Relaxed surfaces of NdRh2In7 (I4/mmm)

Miller indices refer to the conventional cell with roughly a = 4.6 Å, c = 21.4 Å. A slab's termination, or an adsorbate's site, needn't be the most stable one. Unless it was free, the lattice is the bulk crystal's, which may come from another functional.

A (001) slab (7 In, 1 Nd and 2 Rh atoms), relaxed in RPBE with the first 6 atoms held:
10
Lattice="4.678 0 0 0 4.678 0 0 0 24.2031" pbc="T T F"
In 2.339 0 6.458
In 0 2.339 6.458
Rh 0 0 7.831
In 2.339 0 9.63
In 0 2.339 9.63
Rh 2.339 2.339 11.345
In 2.339 0 12.751
In 0 2.339 12.751
In 0 0 15.108
Nd 2.339 2.339 15.073

A (001) slab (7 In, 1 Nd and 2 Rh atoms), relaxed in RPBE with the first 5 atoms held:
10
Lattice="4.678 0 0 0 4.678 0 0 0 24.2031" pbc="T T F"
In 0 0 6.595
Nd 2.339 2.339 6.63
In 2.339 0 8.953
In 0 2.339 8.953
Rh 2.339 2.339 10.359
In 2.339 0 12.031
In 0 2.339 12.031
Rh 0 0 13.832
In 2.339 0 15.205
In 0 2.339 15.205

A (001) slab with H added as an adsorbate (1 H, 14 In, 2 Nd and 4 Rh atoms), relaxed in RPBE with the first 12 atoms held:
21
Lattice="4.678 4.678 0 -4.678 4.678 0 0 0 24.2031" pbc="T T F"
In 0 2.339 6.458
In -2.339 4.678 6.458
In 2.339 4.678 6.458
In 0 7.017 6.458
Rh 0 0 7.831
Rh 0 4.678 7.831
In 0 2.339 9.63
In -2.339 4.678 9.63
In 2.339 4.678 9.63
In 0 7.017 9.63
Rh -2.339 2.339 11.345
Rh 2.339 2.339 11.345
In -2.317 4.678 12.713
In 2.3 4.678 12.735
In -0.002 2.279 12.768
In -0.002 7.077 12.768
Nd -2.339 2.524 15.131
In 0.153 4.678 15.068
Nd -2.339 6.832 15.131
In 4.461 4.678 15.288
H -2.86 4.678 16.042

A (001) slab with H added as an adsorbate (1 H, 14 In, 2 Nd and 4 Rh atoms), relaxed in RPBE with the first 10 atoms held:
21
Lattice="4.678 4.678 0 -4.678 4.678 0 0 0 24.2031" pbc="T T F"
In 0 0 6.595
Nd -2.339 2.339 6.63
Nd 2.339 2.339 6.63
In 0 4.678 6.595
In 0 2.339 8.953
In -2.339 4.678 8.953
In 2.339 4.678 8.953
In 0 7.017 8.953
Rh -2.339 2.339 10.359
Rh 2.339 2.339 10.359
In -0.075 2.321 12.047
In 2.355 4.604 12.045
In -2.355 4.753 12.047
In 0.074 7.036 12.046
Rh 0.003 4.681 13.793
Rh -4.673 4.682 14.092
In 0.816 2.42 15.05
In 2.265 5.494 15.047
In -2.255 3.872 15.053
In -0.804 6.942 15.052
H -4.675 4.677 15.705

A (001) slab with CH3 added as an adsorbate (1 C, 3 H, 14 In, 2 Nd and 4 Rh atoms), relaxed in RPBE with the first 10 atoms held:
24
Lattice="4.678 4.678 0 -4.678 4.678 0 0 0 24.2031" pbc="T T F"
In 0 0 6.595
Nd -2.339 2.339 6.63
Nd 2.339 2.339 6.63
In 0 4.678 6.595
In 0 2.339 8.953
In -2.339 4.678 8.953
In 2.339 4.678 8.953
In 0 7.017 8.953
Rh -2.339 2.339 10.359
Rh 2.339 2.339 10.359
In 2.327 4.622 12.012
In -2.343 4.735 12.01
In 0.064 7.024 12.035
In -0.021 2.336 12.112
Rh -0.042 0.063 13.805
Rh -0.037 4.616 13.799
In -0.741 7.015 14.989
In -2.424 4.058 15.051
In 2.253 5.308 15.057
In 0.345 2.34 15.426
C 0.549 2.359 17.661
H 0.602 1.331 18.041
H 1.454 2.907 17.962
H -0.332 2.862 18.082

A (001) slab (14 In, 2 Nd and 4 Rh atoms), relaxed in RPBE with the first 10 atoms held:
20
Lattice="4.678 4.678 0 -4.678 4.678 0 0 0 24.2031" pbc="T T F"
In 0 0 6.595
Nd -2.339 2.339 6.63
Nd 2.339 2.339 6.63
In 0 4.678 6.595
In 0 2.339 8.953
In -2.339 4.678 8.953
In 2.339 4.678 8.953
In 0 7.017 8.953
Rh -2.339 2.339 10.359
Rh 2.339 2.339 10.359
In -0.073 2.339 12.043
In 2.332 4.608 12.042
In -2.347 4.748 12.042
In 0.067 7.017 12.041
Rh -0.015 4.678 13.847
Rh 4.663 4.679 13.847
In 0.664 2.339 15.101
In -2.357 3.991 15.095
In 2.321 5.365 15.095
In -0.709 7.017 15.09
